Crystal record: K3TlF4 (Pm-3m)

This crystal was modelled from Cs3TlF4 (R3m; itself a constructed crystal) by replacing Cs by K.

Method
Our DFT code relaxed the cell in r2SCAN, with our DFT code's soft PAW datasets, plane waves to 500 eV, Gaussian smearing of 0.02 eV. That geometry also served for the hybrid HSE06 (VASP). A copy was also relaxed with PBEsol (our DFT code).

Computing times, on virtual CPUs of a shared AMD EPYC server
Method | k-points | One run
r2SCAN (our DFT code) | 4×4×4 | 19 s on 1 CPU
PBEsol (our DFT code) | 4×4×4 | 16 s on 1 CPU
r2SCAN+D3(BJ)-ATM (our DFT code) | 4×4×4 | 13 s on 1 CPU
r2SCAN-L (VASP) | 4×4×4 | not given
HSE06 (VASP) | 2×2×2 | not given
DD-r2SCANH (VASP) | 2×2×2 | not given
HSE06+BSE (VASP) | 5×5×5 | not given
One run is the wall time to compute the 8-atom cell from scratch, at fixed geometry with those k-points, plus any analysis of its bands, orbitals and charges, which differs between methods. One run of DD-r2SCANH (VASP) leaves out the run for its permittivity. The time of a method with +BSE in its name includes its semilocal bands and screening, but not the run whose gap it borrows.

Spin-orbit coupling is left out of the properties listed below, though the crystal holds Tl.

Structure
{"space_group": "Pm-3m (No. 221)", "abc_angstrom": [5.396, 5.396, 5.396], "angles": [90, 90, 90], "sites": [["F", "1a", 0, 0, 0], ["F", "3c", 0, 0.5, 0.5], ["K", "3d", 0, 0, 0.5], ["Tl", "1b", 0.5, 0.5, 0.5]]}

K has 6 F at 2.70 Å; Tl has 6 F at 2.70 Å.

Properties
Property | Method and value
Band gap (eV) | r2SCAN gives 3.96, HSE06 gives 4.69, PBEsol gives 3.45
Formation energy (eV/atom) | r2SCAN gives −2.648, PBEsol gives −2.442
Volume per atom (Å³) | r2SCAN gives 19.63, PBEsol gives 19.44
Bulk modulus (GPa) | PBEsol gives 35
Harmonic-mean electron mass (m_e) | r2SCAN gives 0.698, PBEsol gives 0.679
Harmonic-mean hole mass (m_e) | r2SCAN gives 0.58, PBEsol gives 0.55

In r2SCAN the gap is indirect; the valence edge is mainly F p and Tl s. The hybrid DD-r2SCANH in the program VASP disagrees on the band gap, giving 6.76 eV. Excitons were added by the Bethe-Salpeter equation (HSE06+BSE, in VASP), on PBEsol bands moved rigidly to the gap of HSE06. In tests, such excitons' binding energies lay up to 35% above those of published calculations. The ions are held still. In a polar crystal their screening weakens the real binding, at times severalfold if it is well under 1 eV. The equation's k-mesh and limited bands can put its refractive index 5% off, or 10% near the absorption edge. HSE06's gap is often 1 to 3 eV too narrow in a wide-gap crystal, and about 1 eV in a thin film, which puts the excitons too low by as much, and an index up to 15% too high. In HSE06+BSE, the lowest direct exciton's binding energy is 1.09 eV, the lowest bright exciton's energy is 4.11 eV and the mean refractive index at 589 nm is 1.82. The binding energy counts from the smallest direct gap, and that exciton is bright.

Stability
At 0 K, r2SCAN finds it unstable, with imaginary vibration at the zone centre (down to 38i cm⁻¹), though PBEsol finds no imaginary vibration at the zone centre.